Relaxed structures: F-43m TiNiSn(100) on Fm-3m NiO(100)

2 cells of TiNiSn(100) on 2 of NiO(100), with [001] along [01-1]; the film is strained by −0.4% and −0.5% in the plane and +0.4% along its normal. The learned potential PET-MAD placed the film on the substrate, for up to three pairs of terminations. DFT then relaxed up to 6 Å on each side of the interface, with the rest of the substrate held and the rest of the film rigid, and the same atoms of each slab alone.

The interface (52 Ni, 36 O, 16 Sn and 16 Ti atoms), relaxed in r2SCAN+rVV10:
120
Lattice="0 5.8625 0 -5.8727 0 0 0 0 56" pbc="T T F"
O -4.407 1.442 6.949
O -1.47 1.442 6.949
O -4.407 4.373 6.949
O -1.471 4.373 6.949
Ni -2.939 2.907 6.963
Ni -0.003 2.907 6.963
Ni -2.939 5.839 6.96
Ni -0.003 5.839 6.96
Ni -4.407 1.441 9.059
Ni -1.471 1.441 9.059
O -2.939 2.906 9.081
O -0.003 2.906 9.081
Ni -4.407 4.372 9.059
Ni -1.471 4.372 9.059
O -2.938 5.838 9.077
O -0.002 5.838 9.077
O -4.405 1.441 11.18
O -1.469 1.441 11.18
Ni -2.937 2.906 11.163
Ni -0.001 2.906 11.163
O -4.406 4.372 11.181
O -1.469 4.372 11.181
Ni -2.938 5.838 11.162
Ni -0.001 5.838 11.162
Ni -4.404 1.44 13.272
Ni -1.468 1.44 13.272
O -2.936 2.906 13.272
O 0 2.906 13.272
Ni -4.404 4.371 13.272
Ni -1.468 4.371 13.272
O -2.936 5.837 13.272
O 0 5.837 13.272
O -4.404 1.445 15.346
O -1.468 1.445 15.346
Ni -2.936 2.911 15.346
Ni 0 2.911 15.346
O -4.404 4.376 15.346
O -1.468 4.376 15.346
Ni -2.936 5.842 15.346
Ni 0 5.842 15.346
Ni -4.404 1.45 17.421
Ni -1.468 1.45 17.421
O -2.936 2.916 17.421
O 0 2.916 17.421
Ni -4.404 4.382 17.421
Ni -1.468 4.382 17.421
O -2.936 5.847 17.421
O 0 5.847 17.421
O -4.415 1.446 19.496
O -1.469 1.447 19.503
Ni -2.941 2.918 19.502
Ni -0.008 2.919 19.508
O -4.415 4.387 19.501
O -1.47 4.387 19.5
Ni -2.94 5.847 19.509
Ni -0.008 5.846 19.507
Ni -4.409 1.464 21.55
Ni -1.491 1.464 21.606
O -2.952 2.917 21.552
O -0.013 2.918 21.596
Ni -4.407 4.377 21.6
Ni -1.493 4.375 21.587
O -2.95 5.854 21.599
O -0.009 5.85 21.599
O -4.427 1.474 23.566
O -1.485 1.457 23.629
O -4.424 4.392 23.627
O -1.492 4.385 23.615
Ni -0.054 5.823 23.646
Ni -0.038 2.946 23.7
Ni -2.939 5.828 23.715
Ni -2.934 2.944 23.833
Ni -4.368 1.454 25.411
Ti -2.929 2.899 26.733
Sn -0.023 3.09 26.669
Sn -2.742 5.801 26.666
Ti -5.698 0.133 26.831
Ni -1.376 1.502 28.214
Ni -4.322 4.447 28.216
Sn -5.797 0.033 29.717
Ti -2.864 0.042 29.682
Ti -5.787 2.96 29.683
Sn -2.854 2.969 29.691
Ni -4.326 1.502 31.169
Ni -1.389 4.433 31.169
Ti -5.794 0.036 32.648
Sn -2.857 0.036 32.648
Sn -5.794 2.967 32.648
Ti -2.857 2.967 32.648
Ni -1.389 1.502 34.127
Ni -4.326 4.433 34.127
Sn -5.794 0.036 35.607
Ti -2.857 0.036 35.607
Ti -5.794 2.967 35.607
Sn -2.857 2.967 35.607
Ni -4.326 1.502 37.086
Ni -1.389 4.433 37.086
Ti -5.794 0.036 38.565
Sn -2.857 0.036 38.565
Sn -5.794 2.967 38.565
Ti -2.857 2.967 38.565
Ni -1.389 1.502 40.044
Ni -4.326 4.433 40.044
Sn -5.794 0.036 41.524
Ti -2.857 0.036 41.524
Ti -5.794 2.967 41.524
Sn -2.857 2.967 41.524
Ni -4.326 1.502 43.003
Ni -1.389 4.433 43.003
Sn -2.858 0.034 44.447
Sn -5.797 2.968 44.446
Ti -5.794 0.036 44.504
Ti -2.86 2.966 44.505
Ni -1.391 1.5 45.957
Ni -4.327 4.432 45.957
Ti -0.017 3.061 47.299
Ti -2.766 5.806 47.299
Sn -5.671 0.162 47.557
Sn -2.993 2.835 47.559
Ni -1.395 4.429 48.658

The strained slab of F-43m TiNiSn(100) alone (16 Ni, 16 Sn and 16 Ti atoms), relaxed in r2SCAN+rVV10:
48
Lattice="0 5.8625 0 -5.8727 0 0 0 0 38.4" pbc="T T F"
Ni -4.379 1.465 7.613
Sn -0.092 3.053 8.748
Sn -2.788 5.743 8.746
Ti -5.763 0.083 8.947
Ti -2.99 2.851 8.948
Ni -1.44 1.466 10.353
Ni -4.376 4.397 10.353
Ti -2.918 0.009 11.787
Ti -5.835 2.921 11.787
Sn -2.902 2.937 11.833
Sn -5.851 5.856 11.833
Ni -4.376 1.464 13.283
Ni -1.439 4.395 13.283
Sn -5.844 2.93 14.763
Ti -2.908 2.93 14.763
Ti -5.844 5.861 14.763
Sn -2.908 5.861 14.763
Ni -1.439 1.464 16.242
Ni -4.376 4.395 16.242
Ti -5.844 2.93 17.721
Sn -2.908 2.93 17.721
Sn -5.844 5.861 17.721
Ti -2.908 5.861 17.721
Ni -4.376 1.464 19.2
Ni -1.439 4.395 19.2
Sn -5.844 2.93 20.68
Ti -2.908 2.93 20.68
Ti -5.844 5.861 20.68
Sn -2.908 5.861 20.68
Ni -1.439 1.464 22.159
Ni -4.376 4.395 22.159
Ti -5.844 2.93 23.638
Sn -2.908 2.93 23.638
Sn -5.844 5.861 23.638
Ti -2.908 5.861 23.638
Ni -4.376 1.464 25.117
Ni -1.439 4.395 25.117
Sn -5.847 2.93 26.561
Ti -2.91 2.928 26.619
Ti -5.844 5.861 26.619
Sn -2.908 5.859 26.561
Ni -1.441 1.463 28.071
Ni -4.377 4.394 28.071
Ti -0.068 3.023 29.413
Ti -2.817 5.768 29.414
Sn -5.721 0.124 29.672
Sn -3.043 2.797 29.673
Ni -1.445 4.391 30.772
